Relaxed structures from a DFT study of Nb on S's site in free-standing monolayer 2H-MoS2

They can include metastable forms and reference structures, such as a clean host or a free molecule. Learned potentials proposed many of the starting structures, and made any amorphous part.

A slab (Mo36NbS71, net moment 1 μB), relaxed in rev-vdW-DF2:
108
Lattice="19.0201 0 0 -9.5101 16.4719 0 0 0 19" pbc="T T F"
S 0.001 1.83 7.703
S 15.771 1.803 7.795
S -1.577 4.65 7.819
S -7.856 15.526 7.819
S 7.862 15.501 7.794
S 3.187 1.833 7.867
S 6.344 1.838 7.947
S 12.665 1.845 7.935
S 1.595 4.589 7.867
S 4.765 4.581 7.94
S 14.256 4.583 7.928
S -3.179 7.329 7.946
S 3.179 7.32 7.947
S 0.007 7.354 7.919
S -6.337 12.8 7.946
S 3.159 12.796 7.944
S 6.345 12.791 7.935
S 9.512 12.8 7.928
S -4.722 15.546 7.919
S 4.697 15.523 7.882
S 1.567 15.555 7.944
S 9.506 1.837 7.963
S 7.928 4.58 7.97
S 11.091 4.582 7.968
S 6.345 7.321 7.971
S 9.511 7.322 7.98
S 12.678 7.324 7.972
S -4.759 10.064 7.971
S -1.589 10.073 7.956
S 1.587 10.071 7.953
S 4.759 10.059 7.964
S 7.928 10.06 7.969
S 11.096 10.063 7.973
S -3.166 12.805 7.956
S -0.004 12.809 7.956
S -1.579 15.556 7.953
Mo 18.992 0.014 9.259
Mo 17.433 2.713 9.26
Mo 3.172 0.017 9.434
Mo 1.518 2.706 9.375
Mo 0.015 5.484 9.434
Mo 6.325 16.463 9.385
Mo 6.339 0.003 9.509
Mo 9.509 0.002 9.524
Mo 12.679 0.001 9.489
Mo 4.73 2.746 9.49
Mo 7.918 2.746 9.531
Mo 11.099 2.746 9.527
Mo 14.292 2.741 9.47
Mo -3.151 5.467 9.475
Mo 3.157 5.468 9.49
Mo 6.335 5.488 9.531
Mo 9.511 5.49 9.544
Mo 12.689 5.485 9.528
Mo -4.75 8.23 9.536
Mo -1.582 8.231 9.509
Mo 1.587 8.233 9.51
Mo 4.752 8.229 9.532
Mo 7.925 8.237 9.544
Mo 11.097 8.237 9.546
Mo -6.342 10.989 9.536
Mo -3.17 10.981 9.532
Mo 0 10.98 9.525
Mo 3.171 10.979 9.524
Mo 6.343 10.984 9.528
Mo 9.51 10.992 9.529
Mo -4.757 13.732 9.508
Mo -1.586 13.728 9.525
Mo 1.585 13.726 9.517
Mo 4.755 13.725 9.489
Mo -7.936 13.755 9.475
Mo 7.935 13.752 9.47
S 3.054 1.827 11.01
S 16.006 1.786 10.989
S -1.501 4.444 10.965
S 1.523 4.476 11.01
S 0.003 7.282 11.049
S -4.787 15.579 11.049
S 4.784 15.574 11.02
S -7.997 15.696 10.965
S 7.965 15.715 10.989
S 6.304 1.831 11.078
S 9.511 1.829 11.095
S 12.721 1.828 11.062
S 4.725 4.558 11.073
S 7.916 4.571 11.105
S 11.108 4.569 11.102
S 14.304 4.552 11.06
S -3.147 7.279 11.073
S 3.153 7.289 11.078
S 6.332 7.315 11.105
S 9.51 7.321 11.114
S 12.691 7.312 11.105
S -4.753 10.067 11.102
S -1.582 10.054 11.09
S 1.585 10.057 11.089
S 4.754 10.067 11.096
S 7.926 10.08 11.103
S 11.093 10.08 11.105
S -3.179 12.82 11.09
S 0.002 12.813 11.09
S 3.181 12.82 11.079
S 6.359 12.848 11.062
S -6.364 12.852 11.073
S 9.509 12.858 11.06
S -1.593 15.562 11.088
S 1.598 15.562 11.078
Nb -0.358 1.621 11.297

A slab (Mo36NbS71, charge -1, net moment 2 μB), relaxed in rev-vdW-DF2:
108
Lattice="19.0201 0 0 -9.5101 16.4719 0 0 0 19" pbc="T T F"
S 0 1.832 7.695
S 3.221 1.829 7.815
S 15.797 1.829 7.814
S -1.584 4.604 7.841
S 1.585 4.603 7.841
S -7.833 15.514 7.768
S 7.833 15.514 7.767
S 6.358 1.838 7.919
S 9.51 1.834 7.944
S 12.661 1.838 7.918
S 4.766 4.586 7.917
S 14.254 4.586 7.917
S -3.175 7.321 7.935
S 0 7.344 7.909
S 3.175 7.321 7.935
S -1.586 10.066 7.943
S 1.586 10.066 7.943
S -6.331 12.794 7.917
S -3.157 12.797 7.933
S 0 12.802 7.94
S 3.157 12.797 7.932
S 6.33 12.794 7.916
S 9.51 12.814 7.903
S -4.697 15.531 7.874
S -1.57 15.549 7.93
S 1.569 15.549 7.929
S 4.697 15.531 7.873
S 7.929 4.583 7.951
S 11.091 4.583 7.952
S 6.343 7.328 7.955
S 9.51 7.328 7.963
S 12.677 7.328 7.955
S -4.755 10.061 7.952
S 4.755 10.061 7.952
S 7.924 10.069 7.951
S 11.096 10.069 7.951
Mo 9.509 16.46 9.205
Mo 1.558 2.693 9.318
Mo 17.46 2.693 9.317
Mo 3.198 0.013 9.385
Mo 15.822 0.013 9.384
Mo 0 5.479 9.43
Mo -7.914 13.763 9.442
Mo 7.913 13.762 9.442
Mo 6.346 -0.002 9.478
Mo 12.674 -0.002 9.478
Mo 4.743 2.741 9.456
Mo 7.923 2.745 9.509
Mo 11.097 2.745 9.509
Mo 14.277 2.741 9.456
Mo -3.154 5.465 9.47
Mo 3.154 5.465 9.469
Mo 6.335 5.49 9.511
Mo 9.51 5.494 9.525
Mo 12.685 5.49 9.511
Mo -4.75 8.231 9.519
Mo -1.582 8.228 9.499
Mo 1.582 8.228 9.498
Mo 4.75 8.231 9.518
Mo 7.923 8.244 9.527
Mo 11.097 8.245 9.527
Mo -6.339 10.992 9.513
Mo -3.167 10.979 9.513
Mo 0 10.976 9.512
Mo 3.167 10.979 9.513
Mo 6.339 10.991 9.512
Mo 9.51 11.002 9.503
Mo -4.75 13.727 9.478
Mo -1.582 13.723 9.505
Mo 1.582 13.723 9.504
Mo 4.75 13.727 9.477
Mo 0 16.47 9.506
S -7.982 15.744 10.948
S 7.981 15.742 10.948
S 3.043 1.813 10.976
S 6.306 1.826 11.05
S 12.714 1.826 11.05
S 15.978 1.811 10.976
S -1.518 4.451 10.976
S 1.519 4.451 10.977
S 4.725 4.551 11.048
S 14.296 4.55 11.048
S 0 7.278 11.042
S 6.356 12.858 11.05
S 9.51 12.88 11.023
S -4.779 15.576 11.015
S 4.779 15.576 11.014
S 9.51 1.827 11.076
S 7.915 4.571 11.083
S 11.105 4.571 11.083
S -3.151 7.281 11.063
S 3.151 7.281 11.062
S 6.332 7.317 11.087
S 9.51 7.327 11.094
S 12.688 7.317 11.088
S -4.754 10.07 11.083
S -1.584 10.053 11.077
S 1.584 10.053 11.076
S 4.754 10.069 11.082
S 7.928 10.092 11.082
S 11.091 10.092 11.082
S -3.179 12.82 11.068
S 0 12.809 11.077
S 3.179 12.82 11.067
S -6.357 12.859 11.051
S -1.594 15.559 11.066
S 1.594 15.559 11.065
Nb -0.006 1.452 11.305
